Relaxed crystal structures

Ca2Y3Ge3 (P63/mcm), relaxed in PBEsol:
{"group": "P6_3/mcm", "cell": {"a": 8.527, "c": 6.347}, "sites": [["Ca", "4d", "1/3", "2/3", 0], ["Y", "6g", 0.2589, 0, 0.25], ["Ge", "6g", 0.6171, 0, 0.25]]}

Sr2La3Ge3 (P63/mcm), relaxed in r2SCAN:
{"group": "P6_3/mcm", "cell": {"a": 9.137, "c": 6.975}, "sites": [["Sr", "4d", "1/3", "2/3", 0], ["La", "6g", 0.2672, 0, 0.25], ["Ge", "6g", 0.6239, 0, 0.25]]}

La2Y3Ge3 (P63/mcm), relaxed in r2SCAN:
{"group": "P6_3/mcm", "cell": {"a": 8.746, "c": 6.654}, "sites": [["La", "4d", "1/3", "2/3", 0], ["Y", "6g", 0.2403, 0, 0.25], ["Ge", "6g", 0.6163, 0, 0.25]]}

La3Y2Ge3 (P63/mcm), relaxed in r2SCAN:
{"group": "P6_3/mcm", "cell": {"a": 8.896, "c": 6.62}, "sites": [["Y", "4d", "1/3", "2/3", 0], ["La", "6g", 0.2582, 0, 0.25], ["Ge", "6g", 0.6086, 0, 0.25]]}

La3Nd2Ge3 (P63/mcm), relaxed in r2SCAN:
{"group": "P6_3/mcm", "cell": {"a": 9.026, "c": 6.755}, "sites": [["Nd", "4d", "1/3", "2/3", 0], ["La", "6g", 0.2608, 0, 0.25], ["Ge", "6g", 0.6128, 0, 0.25]]}

Ca2Th3Ge3 (P63/mcm), relaxed in PBEsol:
{"group": "P6_3/mcm", "cell": {"a": 8.756, "c": 6.276}, "sites": [["Ca", "4d", "1/3", "2/3", 0], ["Th", "6g", 0.2553, 0, 0.25], ["Ge", "6g", 0.6125, 0, 0.25]]}

Nd3Y2Ge3 (P63/mcm), relaxed in r2SCAN:
{"group": "P6_3/mcm", "cell": {"a": 8.705, "c": 6.586}, "sites": [["Y", "4d", "1/3", "2/3", 0], ["Nd", "6g", 0.2465, 0, 0.25], ["Ge", "6g", 0.6043, 0, 0.25]]}

La5Ge3 (C2/m), relaxed in r2SCAN:
{"group": "C2/m", "cell": {"a": 8.909, "b": 15.144, "c": 7.23, "beta": 91.03}, "sites": [["La", "4g", 0, 0.1431, 0], ["La", "4h", 0, 0.1907, 0.5], ["La", "4i", 0.2703, 0, 0.6993], ["La", "8j", 0.1349, 0.3774, 0.7843], ["Ge", "4i", 0.0843, 0, 0.3136], ["Ge", "8j", 0.1935, 0.3017, 0.2206]]}

Pr3Sm2Ge3 (P63/mcm), relaxed in r2SCAN:
{"group": "P6_3/mcm", "cell": {"a": 8.824, "c": 6.707}, "sites": [["Sm", "4d", "1/3", "2/3", 0], ["Pr", "6g", 0.2461, 0, 0.25], ["Ge", "6g", 0.6052, 0, 0.25]]}

Pr3Sm2Ge3 (P63/mcm), relaxed in PBEsol:
{"group": "P6_3/mcm", "cell": {"a": 8.74, "c": 6.563}, "sites": [["Sm", "4d", "1/3", "2/3", 0], ["Pr", "6g", 0.2475, 0, 0.25], ["Ge", "6g", 0.6052, 0, 0.25]]}

Pr3Nd2Ge3 (P63/mcm), relaxed in r2SCAN:
{"group": "P6_3/mcm", "cell": {"a": 8.874, "c": 6.782}, "sites": [["Nd", "4d", "1/3", "2/3", 0], ["Pr", "6g", 0.2456, 0, 0.25], ["Ge", "6g", 0.6068, 0, 0.25]]}

Ca2La3Ge3 (P63/mcm), relaxed in r2SCAN:
{"group": "P6_3/mcm", "cell": {"a": 8.986, "c": 6.719}, "sites": [["Ca", "4d", "1/3", "2/3", 0], ["La", "6g", 0.2706, 0, 0.25], ["Ge", "6g", 0.6209, 0, 0.25]]}

Ca2La3Ge3 (P63/mcm), relaxed in PBEsol:
{"group": "P6_3/mcm", "cell": {"a": 8.9, "c": 6.569}, "sites": [["Ca", "4d", "1/3", "2/3", 0], ["La", "6g", 0.2724, 0, 0.25], ["Ge", "6g", 0.6216, 0, 0.25]]}

Pr3Sm2Ge3 (I4cm), relaxed in r2SCAN:
{"group": "I4cm", "cell": {"a": 7.981, "c": 13.839}, "sites": [["Pr", "4a", 0, 0, 0], ["Pr", "8c", 0.1674, 0.6674, 0.1475], ["Sm", "8c", 0.1679, 0.6679, 0.8573], ["Ge", "4a", 0, 0, 0.2542], ["Ge", "8c", 0.369, 0.869, -0.0023]]}

Pr3Sm2Ge3 (P4/m), relaxed in r2SCAN:
{"group": "P4/m", "cell": {"a": 11.891, "c": 6.217}, "sites": [["Sm", "4i", 0, 0.5, 0.2482], ["Sm", "4j", 0.0832, 0.2114, 0], ["Pr", "4j", 0.4157, 0.7132, 0], ["Pr", "4k", 0.9156, 0.2099, 0.5], ["Pr", "4k", 0.5848, 0.7125, 0.5], ["Ge", "2g", 0, 0, 0.2356], ["Ge", "2h", 0.5, 0.5, 0.2491], ["Ge", "4j", 0.1538, 0.661, 0], ["Ge", "4k", 0.6564, 0.1547, 0.5]]}
